Relaxed structures from a DFT study of these cases:
- an O vacancy with added N near the interface of SiO2 on Si0.5Ge0.5(001) strained to Si
- an O vacancy near the interface of SiO2 on Si0.5Ge0.5(001) strained to Si

They can include metastable forms and reference structures, such as a clean host or a free molecule. Learned potentials proposed many of the starting structures, and made any amorphous part.

A periodic cell (Ge44H6NO68Si89, charge +1), relaxed in r2SCAN:
208
Lattice="10.8886 0 0 0 10.8886 0 0.5626 0.159 30.5215" pbc="T T T"
O 2.868 8.148 0.139
O 8.386 2.654 0.256
Si 4.399 4.139 0.608
Si 1.696 7.07 0.572
Si 3.945 9.307 0.611
Si 1.317 1.216 0.686
Si 7.288 1.526 0.747
Si 7.504 7.326 0.746
Si 9.139 9.087 0.724
Si 9.459 3.768 0.829
Si 2.81 5.384 1.866
Ge 5.629 8.21 1.933
Ge 5.719 2.784 2.032
Si 8.319 5.478 1.992
Ge 0.138 8.218 1.951
Si 2.816 10.862 1.993
Si 8.288 10.804 2.111
Ge 0.125 2.619 2.166
Ge 4.224 1.373 3.343
Ge 4.214 6.752 3.296
Si 1.544 4.069 3.385
Ge 9.722 6.777 3.417
Si 1.496 9.534 3.412
Ge 9.634 1.251 3.541
Si 7.023 4.138 3.454
Si 6.886 9.535 3.471
Si 2.886 8.16 4.743
Si 2.897 2.747 4.787
Ge 0.183 5.382 4.848
Ge 5.569 5.419 4.828
Si 8.316 8.174 4.794
Si 8.329 2.746 4.851
Ge 0.157 10.79 4.924
Ge 5.54 10.883 4.862
Ge 1.556 1.365 6.215
Ge 6.97 1.376 6.239
Si 4.206 4.069 6.225
Si 9.671 4.056 6.245
Ge 1.577 6.802 6.209
Ge 6.98 6.808 6.217
Si 4.162 9.502 6.209
Si 9.621 9.472 6.264
Si 2.885 5.404 7.644
Si 8.312 5.394 7.627
Ge 0.162 8.154 7.647
Ge 5.582 8.199 7.633
Si 2.85 10.841 7.634
Si 8.301 10.85 7.649
Ge 0.166 2.728 7.665
Ge 5.598 2.755 7.663
Ge 4.185 1.352 9.017
Si 1.553 4.07 9.044
Ge 9.653 6.76 9.031
Si 1.515 9.522 9.047
Si 6.95 9.537 9.046
Ge 9.639 1.341 9.061
Si 6.991 4.085 9.06
Ge 4.209 6.8 9.054
Si 8.301 8.16 10.405
Si 2.893 2.739 10.457
Si 8.316 2.739 10.489
Ge 5.613 5.41 10.483
Ge 11.045 5.371 10.461
Si 2.859 8.192 10.457
Ge 11.032 10.837 10.489
Ge 5.562 10.879 10.459
Ge 1.538 6.776 11.847
Si 9.592 9.481 11.819
Ge 1.555 1.369 11.858
Ge 6.912 1.401 11.881
Si 4.223 4.071 11.872
Si 9.668 4.065 11.888
Ge 7.004 6.814 11.876
Si 4.167 9.562 11.854
Ge 10.949 8.107 13.216
Ge 5.582 8.238 13.226
Si 8.22 10.8 13.192
Ge 11.083 2.731 13.305
Si 2.913 5.416 13.266
Si 8.344 5.405 13.298
Si 2.862 10.881 13.314
Ge 5.56 2.784 13.386
Ge 9.587 1.259 14.519
Si 1.453 9.446 14.54
Si 1.584 4.122 14.683
Si 7.021 4.139 14.747
Ge 4.252 6.851 14.651
Si 6.905 9.546 14.693
Ge 4.149 1.393 14.822
Ge 9.632 6.772 14.765
Si 10.918 10.698 15.863
Si 8.378 2.67 15.996
Si 2.77 8.165 15.971
Ge 11.131 5.423 16.14
Ge 5.813 5.698 16.118
Si 8.243 8.205 16.091
Si 3.046 3.015 16.224
Ge 5.595 10.892 16.2
O 1.07 0.861 16.555
Si 10.112 3.606 17.259
Si 7.306 1.172 17.439
Si 3.956 9.588 17.362
Si 9.415 9.731 17.392
Si 4.225 4.627 17.453
Si 1.844 6.605 17.474
Si 0.831 1.974 17.713
O 2.339 2.595 17.688
Ge 6.934 7.153 17.802
O 8.396 10.919 17.877
N 3.072 5.651 17.988
H 3.054 10.549 18.057
O 5.125 3.895 18.591
H 9.693 3.981 18.621
O 1.061 7.354 18.69
O 6.889 1.964 18.796
O 9.905 8.996 18.765
Si 5.323 8.545 18.904
O 0.35 1.171 19.031
Si 6.393 3.373 19.421
O 7.611 4.454 19.448
O 9.604 6.426 19.486
Si 10.61 7.713 19.483
Si 8.035 6.013 19.683
O 5.915 9.862 19.711
O 4.789 7.522 20.069
Si 10.956 1.239 20.623
O 5.893 3.119 20.918
O 9.366 1.194 20.984
O 11.026 8.155 20.98
O 0.712 2.622 21.118
Si 5.653 10.424 21.219
O 4.666 0.809 21.292
O 7.744 6.33 21.258
O 0.732 10.79 21.267
O 3.293 3.004 21.51
Si 4.584 7.684 21.673
Si 4.739 2.36 21.755
O 7.067 10.905 21.805
O 1.604 4.991 21.885
Si 10.953 9.465 21.928
Si 1.804 3.372 22.037
O 3.054 7.298 22.019
Si 8.611 0.289 22.112
O 4.962 9.216 22.06
O 9.38 9.757 22.197
O 5.533 6.687 22.511
Si 7.028 6.115 22.703
Si 2.339 6.088 22.819
O 7.008 4.557 23.164
O 5.222 2.535 23.295
O 0.817 9.18 23.32
O 8.713 1.038 23.533
O 1.519 2.836 23.533
O 3.481 5.251 23.609
O 1.35 6.691 23.939
O 7.734 6.972 23.882
Si 6.215 3.512 24.128
H 1.976 3.234 24.281
Si 0.689 8.061 24.474
O 10.043 7.753 24.785
Si 8.092 1.226 25.002
O 7.202 2.578 25.003
Si 3.922 5.13 25.146
O 5.349 4.389 25.18
Si 8.606 7.219 25.218
O 7.21 10.8 25.408
O 2.757 4.202 25.803
O 4.027 6.582 25.836
O 1.388 8.593 25.815
O 9.332 1.431 26.024
O 8.743 5.809 26.026
O 7.973 8.36 26.19
O 5.453 8.829 26.19
Si 6.898 9.553 26.403
H 2.827 10.609 26.36
O 0.781 2.665 26.655
Si 4.561 7.67 26.908
Si 2.169 9.438 26.946
Si 10.176 2.225 27.138
Si 2.055 3.551 27.099
O 9.392 3.606 27.5
Si 8.994 5.183 27.495
O 3.29 8.424 27.578
O 3.147 2.61 27.83
O 5.312 4.16 27.92
O 6.93 10.171 27.912
O 5.439 6.845 28.008
O 1.648 4.759 28.085
O 1.122 9.95 28.079
O 10.206 6.03 28.2
O 5.412 1.46 28.256
O 7.63 5.349 28.346
O 10.367 1.181 28.377
Si 4.592 2.828 28.509
Si 6.044 5.457 28.584
Si 6.182 0.229 28.981
Si 0.607 5.524 29.043
Si 11.027 10.756 29.07
O 9.91 9.731 29.674
O 1.429 6.715 29.772
H 7.767 7.25 29.839
O 5.12 10.213 29.815
O 7.272 0.899 29.968
O 4.43 3.131 30.101
O 10.941 4.466 30.127
H 2.45 2.25 30.188
O 5.763 5.392 30.194
O 0.926 0.31 30.414

A periodic cell (Ge44H6NO68Si89, net moment 1 μB), relaxed in r2SCAN:
208
Lattice="10.8886 0 0 0 10.8886 0 0.5626 0.159 30.5215" pbc="T T T"
O 2.878 8.179 0.121
O 8.396 2.687 0.239
Si 4.418 4.152 0.608
Si 1.704 7.103 0.558
Si 3.949 9.338 0.614
Si 1.338 1.246 0.675
Si 7.307 1.553 0.739
Si 7.521 7.363 0.747
Si 9.161 9.114 0.737
Si 9.46 3.804 0.827
Si 2.823 5.414 1.839
Ge 5.644 8.251 1.925
Si 2.835 0.015 1.988
Ge 5.75 2.816 2.027
Si 8.334 5.517 1.989
Ge 0.166 8.252 1.95
Ge 0.137 2.653 2.145
Si 8.313 10.843 2.102
Ge 4.252 1.413 3.335
Ge 4.23 6.785 3.28
Si 1.565 4.107 3.364
Ge 9.745 6.814 3.41
Si 1.52 9.578 3.41
Ge 9.658 1.292 3.537
Si 7.047 4.177 3.453
Si 6.91 9.576 3.46
Si 2.914 8.205 4.727
Ge 5.573 0.043 4.848
Si 2.934 2.805 4.764
Si 8.362 2.795 4.84
Ge 0.215 5.426 4.828
Ge 5.591 5.465 4.809
Si 8.345 8.223 4.777
Ge 0.189 10.844 4.917
Ge 1.606 1.427 6.192
Ge 7.006 1.423 6.226
Si 4.241 4.119 6.22
Si 9.714 4.103 6.231
Ge 1.606 6.848 6.193
Ge 7.013 6.852 6.192
Si 4.203 9.546 6.192
Si 9.656 9.518 6.251
Ge 0.228 2.793 7.642
Ge 5.642 2.811 7.648
Si 2.92 5.469 7.628
Si 8.354 5.452 7.596
Ge 0.198 8.209 7.634
Ge 5.63 8.252 7.61
Si 2.902 10.908 7.605
Si 8.343 10.905 7.631
Ge 4.25 1.394 9.008
Ge 9.716 1.392 9.02
Si 1.606 4.135 9.041
Si 7.058 4.134 9.035
Ge 9.688 6.811 9.014
Ge 4.251 6.866 9.033
Si 1.566 9.596 9.008
Si 7.008 9.576 9.028
Si 2.95 2.789 10.437
Si 8.423 2.804 10.442
Ge 0.203 5.454 10.446
Ge 5.663 5.471 10.429
Si 8.359 8.221 10.407
Si 2.916 8.304 10.424
Ge 5.634 10.919 10.445
Ge 0.196 10.896 10.469
Ge 1.624 1.403 11.843
Ge 7.075 1.407 11.805
Si 4.299 4.127 11.822
Ge 1.56 6.924 11.794
Ge 7.045 6.856 11.843
Si 9.672 9.538 11.826
Si 9.765 4.109 11.885
Si 4.234 9.629 11.867
Si 2.949 5.549 13.119
Ge 5.726 2.804 13.231
Si 8.402 5.467 13.247
Ge 5.636 8.275 13.222
Si 8.343 10.86 13.23
Si 2.926 0.071 13.348
Ge 0.305 2.787 13.316
Ge 11.031 8.236 13.283
Ge 9.746 1.299 14.59
Si 1.743 4.245 14.588
Ge 4.257 6.883 14.592
Ge 4.321 1.512 14.712
Si 7.106 4.147 14.654
Ge 9.663 6.823 14.731
Si 1.554 9.54 14.678
Si 6.976 9.571 14.673
Si 3.597 3.49 15.872
Si 8.447 2.721 15.988
Ge 5.466 5.303 15.978
Ge 0.296 5.458 16.037
Si 2.822 8.121 16.05
Si 8.203 8.161 16.12
Ge 5.629 10.93 16.131
Si 11.087 10.854 16.065
O 1.211 1.066 16.794
Si 10.163 3.704 17.246
Si 4.01 9.637 17.347
Si 7.296 1.214 17.377
Si 9.4 9.76 17.43
Si 1.783 6.544 17.524
Ge 6.702 6.952 17.679
O 8.361 10.955 17.851
Si 0.855 2.135 17.989
H 3.087 10.603 18.006
Si 3.274 3.909 18.105
N 2.811 5.476 18.206
H 9.64 4.208 18.529
O 0.885 7.389 18.603
O 6.738 1.954 18.71
O 2.2 2.761 18.656
O 4.762 3.698 18.772
O 9.77 9.028 18.847
Si 5.282 8.496 18.898
O 10.96 1.215 19.083
Si 6.167 3.286 19.427
O 7.351 4.409 19.4
O 9.416 6.417 19.403
Si 10.453 7.677 19.455
Si 7.85 5.956 19.609
O 5.947 9.726 19.798
O 4.652 7.48 20.027
Si 10.792 1.144 20.68
O 5.839 2.958 20.964
O 10.888 8.02 20.979
O 9.21 1.075 21.06
O 7.646 6.255 21.213
O 0.592 10.658 21.214
O 4.601 0.676 21.345
O 0.591 2.458 21.291
Si 5.59 10.288 21.287
O 3.219 2.861 21.59
Si 4.463 7.574 21.634
Si 4.678 2.227 21.81
Si 10.853 9.338 21.914
O 1.515 4.835 21.954
O 2.94 7.162 21.981
O 6.96 10.757 21.984
Si 1.73 3.219 22.132
O 4.833 9.091 22.085
Si 8.516 0.159 22.206
O 9.296 9.633 22.267
O 5.431 6.574 22.452
Si 6.938 6.038 22.657
Si 2.257 5.969 22.831
O 6.942 4.482 23.131
O 5.177 2.434 23.346
O 0.785 9.072 23.277
O 8.703 0.939 23.601
O 3.435 5.18 23.616
O 1.507 2.721 23.654
O 7.624 6.902 23.853
O 1.29 6.594 23.963
Si 6.176 3.449 24.126
H 1.989 3.151 24.367
Si 0.619 7.979 24.45
O 9.956 7.697 24.703
O 7.194 2.556 25.009
Si 8.075 1.201 25.05
Si 3.905 5.099 25.144
O 5.325 4.346 25.175
Si 8.526 7.172 25.167
O 7.171 10.797 25.466
O 2.746 4.194 25.835
O 4.032 6.566 25.802
O 1.276 8.523 25.81
O 8.702 5.78 25.999
O 9.315 1.428 26.068
O 7.913 8.32 26.149
O 5.406 8.84 26.217
H 2.77 10.525 26.25
Si 6.867 9.527 26.427
O 0.774 2.675 26.703
Si 4.522 7.654 26.897
Si 2.102 9.39 26.894
Si 2.058 3.551 27.139
Si 10.163 2.236 27.171
O 9.371 3.615 27.513
Si 8.986 5.195 27.479
O 3.22 8.379 27.538
O 3.162 2.61 27.85
O 5.333 4.16 27.914
O 6.935 10.13 27.943
O 5.404 6.841 28
O 1.094 9.967 28.03
O 1.671 4.771 28.118
O 10.222 6.044 28.143
O 5.443 1.462 28.232
O 7.633 5.394 28.341
O 10.359 1.2 28.412
Si 4.62 2.825 28.509
Si 6.044 5.469 28.579
Si 6.198 0.234 28.984
Si 0.606 5.56 29.032
Si 11.041 10.767 29.067
O 9.934 9.745 29.681
O 1.417 6.763 29.757
H 7.79 7.29 29.837
O 5.112 10.25 29.815
O 7.288 0.916 29.962
O 4.476 3.126 30.101
O 10.917 4.52 30.114
H 2.459 2.298 30.184
O 5.771 5.408 30.186
O 0.991 0.314 30.381

A periodic cell (Ge44H6NO68Si89, charge -1), relaxed in r2SCAN:
208
Lattice="10.8886 0 0 0 10.8886 0 0.5626 0.159 30.5215" pbc="T T T"
O 2.88 8.136 0.137
O 8.395 2.645 0.251
Si 4.399 4.14 0.625
Si 1.707 7.064 0.598
Si 3.948 9.3 0.632
Si 1.328 1.218 0.709
Si 9.15 9.088 0.742
Si 7.291 1.526 0.762
Si 9.464 3.76 0.84
Si 7.514 7.331 0.76
Si 2.811 5.376 1.881
Ge 5.634 8.207 1.948
Ge 5.725 2.784 2.041
Si 8.326 5.474 1.994
Ge 0.148 8.212 1.965
Si 2.817 10.851 2.007
Si 8.287 10.801 2.116
Ge 0.119 2.611 2.181
Ge 4.222 6.741 3.317
Ge 4.229 1.363 3.358
Si 1.548 4.058 3.406
Ge 9.726 6.767 3.431
Si 1.501 9.526 3.439
Si 7.033 4.136 3.472
Si 6.893 9.53 3.49
Ge 9.632 1.239 3.562
Si 2.902 2.734 4.797
Ge 5.574 5.407 4.842
Si 2.888 8.148 4.753
Si 8.319 8.165 4.801
Si 8.332 2.738 4.86
Ge 0.183 5.371 4.86
Ge 0.156 10.783 4.938
Ge 5.543 10.873 4.875
Ge 1.561 1.355 6.237
Si 4.214 4.046 6.244
Ge 1.585 6.786 6.227
Ge 6.992 6.798 6.236
Si 4.169 9.482 6.228
Ge 6.976 1.367 6.256
Si 9.676 4.038 6.267
Si 9.626 9.454 6.282
Si 2.887 5.379 7.646
Si 8.318 5.38 7.636
Ge 5.59 8.183 7.648
Si 2.852 10.822 7.639
Ge 0.17 2.715 7.681
Ge 5.602 2.741 7.677
Ge 0.162 8.137 7.656
Si 8.301 10.834 7.652
Ge 4.194 1.321 9.032
Ge 9.642 1.316 9.078
Si 1.566 4.048 9.071
Si 7.005 4.067 9.081
Ge 9.671 6.731 9.055
Ge 4.226 6.754 9.063
Si 1.527 9.493 9.061
Si 6.964 9.519 9.069
Si 2.869 8.143 10.445
Si 8.314 8.136 10.412
Si 2.902 2.708 10.467
Si 8.326 2.727 10.496
Ge 5.623 5.382 10.503
Ge 11.064 5.353 10.483
Ge 11.034 10.811 10.486
Ge 5.565 10.857 10.469
Si 9.612 9.447 11.833
Si 4.193 9.48 11.842
Ge 1.571 1.315 11.869
Ge 6.909 1.396 11.894
Si 4.234 4.032 11.898
Si 9.698 4.033 11.913
Ge 1.571 6.745 11.89
Ge 7.034 6.782 11.899
Ge 10.97 8.083 13.239
Ge 5.597 8.188 13.243
Si 8.222 10.786 13.162
Ge 11.115 2.706 13.306
Si 2.948 5.377 13.31
Si 8.372 5.382 13.315
Si 2.848 10.757 13.274
Ge 5.547 2.754 13.428
Ge 9.601 1.225 14.491
Si 1.469 9.377 14.618
Ge 4.126 1.225 14.744
Si 1.628 4.054 14.726
Ge 4.307 6.799 14.71
Si 6.938 9.527 14.675
Si 7.026 4.157 14.774
Ge 9.691 6.737 14.808
Si 8.388 2.654 15.949
Si 10.933 10.722 15.867
Si 2.803 8.074 16.039
Si 8.35 8.289 16.065
Si 2.993 2.74 16.194
Ge 0.328 5.4 16.185
Ge 5.924 5.76 16.215
Ge 5.628 10.865 16.175
O 1.048 0.957 16.515
O 4.418 3.34 16.68
Si 10.059 3.631 17.248
Si 7.275 1.231 17.422
Si 3.987 9.571 17.351
Si 9.443 9.825 17.402
Si 2.013 6.449 17.575
Si 0.77 2.025 17.715
O 2.287 2.609 17.704
Si 4.588 4.634 17.724
Ge 7.043 7.3 17.772
O 8.38 0.097 17.939
H 3.075 10.545 18.018
N 3.223 5.479 18.116
H 9.569 3.993 18.592
O 6.716 2.158 18.659
O 1.157 7.24 18.744
O 10.011 9.002 18.713
Si 5.392 8.593 18.883
O 11.203 1.191 19.032
Si 6.188 3.628 19.21
Si 10.684 7.704 19.443
O 7.521 4.579 19.451
O 9.641 6.449 19.5
Si 8.043 6.114 19.652
O 5.969 9.911 19.716
O 4.885 7.561 20.069
Si 10.873 1.282 20.606
O 5.582 3.341 20.692
O 11.081 8.194 20.944
O 9.281 1.201 20.957
O 0.56 2.69 21.127
O 4.658 0.889 21.173
O 7.76 6.446 21.243
Si 5.625 10.49 21.188
O 0.667 10.859 21.288
Si 4.647 2.441 21.634
O 3.129 2.94 21.577
Si 4.604 7.745 21.651
O 1.564 5.044 21.858
Si 10.914 9.491 21.882
O 7.002 10.958 21.878
Si 1.663 3.419 22.046
O 3.077 7.314 21.969
O 4.886 9.303 22.025
Si 8.57 0.276 22.092
O 9.318 9.729 22.098
O 5.561 6.803 22.553
Si 7.052 6.196 22.675
Si 2.339 6.127 22.774
O 5.254 2.595 23.136
O 7.009 4.623 23.099
O 0.739 9.232 23.303
O 8.772 0.964 23.538
O 1.312 2.965 23.559
O 3.462 5.271 23.575
O 1.369 6.756 23.9
O 7.789 6.997 23.882
Si 6.221 3.541 24.021
H 1.818 3.331 24.291
Si 0.699 8.112 24.456
O 7.207 2.582 24.876
O 10.084 7.763 24.861
Si 8.096 1.232 24.969
O 5.337 4.363 25.108
Si 3.921 5.128 25.105
Si 8.627 7.24 25.237
O 7.194 10.828 25.414
O 2.752 4.218 25.784
O 4.056 6.573 25.81
O 1.457 8.675 25.752
O 9.31 1.474 26.013
O 8.739 5.83 26.049
O 7.977 8.39 26.187
O 5.455 8.835 26.183
Si 6.893 9.573 26.406
H 2.891 10.642 26.441
O 0.784 2.677 26.647
Si 4.572 7.661 26.893
Si 2.197 9.456 26.952
Si 10.177 2.236 27.133
Si 2.058 3.568 27.09
O 9.402 3.62 27.503
Si 9.001 5.196 27.515
O 3.291 8.4 27.562
O 3.154 2.631 27.816
O 5.327 4.16 27.905
O 6.919 10.181 27.915
O 5.453 6.84 27.989
O 1.645 4.775 28.071
O 1.113 9.934 28.061
O 10.213 6.041 28.216
O 10.372 1.17 28.348
O 5.402 1.458 28.255
O 7.636 5.347 28.362
Si 4.598 2.835 28.509
Si 6.047 5.456 28.591
Si 6.174 0.234 28.998
Si 0.614 5.522 29.061
Si 11.035 10.755 29.067
O 9.924 9.739 29.683
O 1.441 6.706 29.787
O 5.115 10.213 29.824
H 7.77 7.267 29.851
O 7.269 0.911 29.968
O 4.441 3.142 30.092
O 10.945 4.446 30.12
H 2.475 2.27 30.232
O 5.751 5.397 30.192
O 0.961 0.329 30.379

A periodic cell (Ge44H6NO68Si89, charge -1), relaxed in r2SCAN:
208
Lattice="10.8886 0 0 0 10.8886 0 0.5626 0.159 30.5215" pbc="T T T"
O 2.86 8.145 0.13
O 8.373 2.653 0.255
Si 4.402 4.143 0.638
Si 1.689 7.072 0.593
Si 3.934 9.308 0.614
Si 1.307 1.236 0.712
Si 9.132 9.096 0.734
Si 7.275 1.532 0.774
Si 9.441 3.766 0.847
Si 7.495 7.337 0.751
Si 2.793 5.379 1.872
Ge 5.61 8.209 1.938
Si 8.298 5.48 1.992
Ge 0.126 8.215 1.959
Si 2.798 10.858 1.994
Ge 5.708 2.783 2.057
Si 8.266 10.801 2.119
Ge 0.09 2.612 2.189
Ge 4.194 6.745 3.311
Ge 4.199 1.365 3.358
Si 1.521 4.064 3.4
Ge 9.696 6.773 3.426
Si 1.476 9.533 3.428
Si 7.009 4.143 3.478
Si 6.863 9.531 3.484
Ge 9.603 1.24 3.568
Si 2.853 8.149 4.743
Si 2.866 2.735 4.793
Ge 5.536 5.407 4.84
Si 8.283 8.164 4.798
Si 8.298 2.738 4.861
Ge 0.148 5.371 4.852
Ge 0.126 10.777 4.934
Ge 5.507 10.87 4.871
Ge 1.524 1.353 6.232
Si 4.172 4.047 6.242
Ge 1.543 6.789 6.216
Ge 6.952 6.796 6.232
Si 4.129 9.48 6.221
Ge 6.934 1.367 6.25
Si 9.64 4.039 6.262
Si 9.586 9.453 6.277
Si 2.832 5.377 7.638
Si 8.273 5.372 7.63
Ge 11.005 8.132 7.65
Ge 5.541 8.176 7.639
Si 2.81 10.818 7.634
Si 8.253 10.83 7.645
Ge 5.557 2.736 7.671
Ge 11.011 2.705 7.672
Ge 4.151 1.315 9.027
Ge 9.621 6.725 9.045
Ge 9.587 1.314 9.071
Si 1.51 4.04 9.061
Si 6.956 4.06 9.077
Ge 4.165 6.754 9.051
Si 1.475 9.495 9.053
Si 6.912 9.513 9.058
Si 2.808 8.142 10.438
Si 8.258 8.128 10.396
Si 2.848 2.701 10.452
Si 8.265 2.711 10.5
Ge 10.992 5.328 10.473
Ge 5.558 5.376 10.48
Ge 5.513 10.844 10.466
Ge 10.975 10.808 10.478
Si 9.551 9.439 11.818
Si 4.126 9.482 11.841
Ge 1.51 1.319 11.855
Ge 6.86 1.363 11.905
Si 4.18 4.022 11.879
Si 9.623 4.019 11.922
Ge 1.502 6.725 11.859
Ge 6.96 6.778 11.871
Ge 10.888 8.045 13.202
Ge 5.544 8.192 13.225
Si 8.182 10.762 13.185
Ge 11.07 2.71 13.309
Si 2.89 5.376 13.274
Si 8.255 5.363 13.299
Si 2.772 10.763 13.268
Ge 5.474 2.726 13.411
Ge 9.574 1.21 14.503
Si 1.384 9.346 14.562
Si 1.585 4.082 14.716
Ge 4.247 6.795 14.668
Si 6.862 9.514 14.693
Ge 4.025 1.254 14.754
Si 6.93 4.113 14.775
Ge 9.557 6.733 14.758
Si 8.345 2.642 15.938
Si 10.841 10.62 15.864
Si 2.745 8.08 15.979
Ge 11.074 5.412 16.105
Si 8.199 8.194 16.099
Ge 5.712 5.62 16.219
Ge 5.539 10.877 16.168
Si 2.801 2.673 16.253
O 1.048 0.696 16.596
O 4.119 3.13 17.104
Si 10.089 3.56 17.19
Si 3.943 9.528 17.343
Si 7.232 1.208 17.389
Si 9.319 9.747 17.392
Si 0.941 2.02 17.549
Si 1.809 6.506 17.465
Si 4.273 4.633 17.758
Ge 6.933 7.103 17.801
O 8.308 10.952 17.903
N 2.869 5.407 18.053
H 3.051 10.475 18.074
H 9.714 3.878 18.58
O 1.058 7.397 18.625
O 6.753 2.111 18.667
O 9.864 9.033 18.772
Si 5.337 8.525 18.883
O 0.588 1.366 19.018
O 5.237 4.354 19.052
Si 10.627 7.757 19.442
Si 6.479 3.456 19.526
O 9.653 6.453 19.502
O 7.794 4.414 19.592
Si 8.094 6.017 19.695
O 5.887 9.873 19.688
O 4.795 7.537 20.087
Si 11.084 1.311 20.576
O 9.479 1.25 20.92
O 11.084 8.202 20.936
O 6.089 2.973 21.01
O 0.805 2.647 21.216
Si 5.713 10.424 21.202
O 0.818 10.825 21.201
O 7.792 6.385 21.271
O 4.698 0.781 21.389
O 3.422 3.046 21.485
Si 4.647 7.696 21.687
O 7.156 10.939 21.685
Si 4.835 2.343 21.797
O 1.703 5.012 21.91
Si 11.024 9.514 21.872
Si 8.685 0.355 22.031
Si 1.941 3.398 22.06
O 3.115 7.353 22.08
O 5.097 9.206 22.09
O 9.461 9.832 22.164
O 5.572 6.673 22.526
Si 7.082 6.143 22.706
Si 2.398 6.126 22.847
O 7.069 4.586 23.186
O 0.864 9.215 23.281
O 5.247 2.572 23.355
O 8.71 1.097 23.468
O 1.727 2.853 23.567
O 3.526 5.292 23.659
O 1.369 6.723 23.937
O 7.78 7.013 23.886
Si 6.266 3.551 24.152
H 2.184 3.27 24.304
Si 0.729 8.113 24.449
O 10.085 7.817 24.797
Si 8.134 1.25 24.96
O 7.253 2.608 25.02
O 5.416 4.443 25.209
Si 3.977 5.163 25.189
Si 8.65 7.263 25.221
O 7.255 10.822 25.386
O 2.822 4.223 25.846
O 1.455 8.655 25.773
O 4.058 6.618 25.87
O 9.395 1.441 25.96
O 8.783 5.85 26.024
O 8.007 8.397 26.196
O 5.486 8.859 26.205
Si 6.932 9.591 26.402
H 2.854 10.667 26.406
O 0.808 2.688 26.643
Si 4.591 7.709 26.938
Si 2.19 9.478 26.949
Si 10.199 2.236 27.107
Si 2.074 3.568 27.117
O 9.399 3.613 27.455
Si 9.002 5.192 27.487
O 3.312 8.467 27.585
O 3.144 2.614 27.86
O 5.29 4.184 27.93
O 6.951 10.218 27.904
O 5.459 6.872 28.036
O 1.643 4.771 28.094
O 1.103 9.951 28.057
O 10.203 6.029 28.215
O 10.366 1.187 28.34
O 5.411 1.473 28.256
O 7.625 5.34 28.317
Si 4.594 2.838 28.531
Si 6.046 5.467 28.602
Si 6.179 0.243 28.993
Si 0.6 5.522 29.069
Si 11.024 10.771 29.062
O 9.911 9.757 29.679
O 1.419 6.717 29.784
H 7.756 7.268 29.841
O 5.117 10.206 29.802
O 7.257 0.913 29.982
O 4.45 3.133 30.116
O 10.929 4.453 30.133
O 5.777 5.388 30.207
H 2.451 2.309 30.253
O 0.951 0.347 30.372
